Relaxed crystal structures

Mn2FeGe5 (P-4n2), relaxed in r2SCAN:
{"group": "P-4n2", "cell": {"a": 5.753, "c": 13.987}, "sites": [["Mn", "2a", 0, 0, 0], ["Mn", "2c", 0, 0.5, 0.25], ["Mn", "4e", 0, 0, 0.33], ["Fe", "4h", 0, 0.5, 0.5865], ["Ge", "4f", 0.3241, 0.1759, 0.25], ["Ge", "8i", 0.1604, 0.2704, 0.4485], ["Ge", "8i", 0.1638, 0.8041, 0.1507]]}

HfMnSb2 (P-3m1), relaxed in r2SCAN:
{"group": "P-3m1", "cell": {"a": 4.076, "c": 6.513}, "sites": [["Hf", "1a", 0, 0, 0], ["Mn", "1b", 0, 0, 0.5], ["Sb", "2d", "1/3", "2/3", 0.2636]]}

SmMnSbO (P4/nmm), relaxed in r2SCAN:
{"group": "P4/nmm", "origin": 2, "cell": {"a": 4.135, "c": 9.51}, "sites": [["Sm", "2c", 0.25, 0.25, 0.3866], ["Mn", "2a", 0.75, 0.25, 0], ["Sb", "2c", 0.25, 0.25, 0.8154], ["O", "2b", 0.75, 0.25, 0.5]]}

SrMnSbF (P4/nmm), relaxed in r2SCAN:
{"group": "P4/nmm", "origin": 2, "cell": {"a": 4.319, "c": 9.482}, "sites": [["Sr", "2c", 0.25, 0.25, 0.3639], ["Mn", "2a", 0.75, 0.25, 0], ["Sb", "2c", 0.25, 0.25, 0.8222], ["F", "2b", 0.75, 0.25, 0.5]]}

MnFeGa2 (I4/mmm), relaxed in r2SCAN:
{"group": "I4/mmm", "cell": {"a": 3.791, "c": 7.484}, "sites": [["Mn", "2a", 0, 0, 0], ["Fe", "2b", 0, 0, 0.5], ["Ga", "4d", 0, 0.5, 0.25]]}
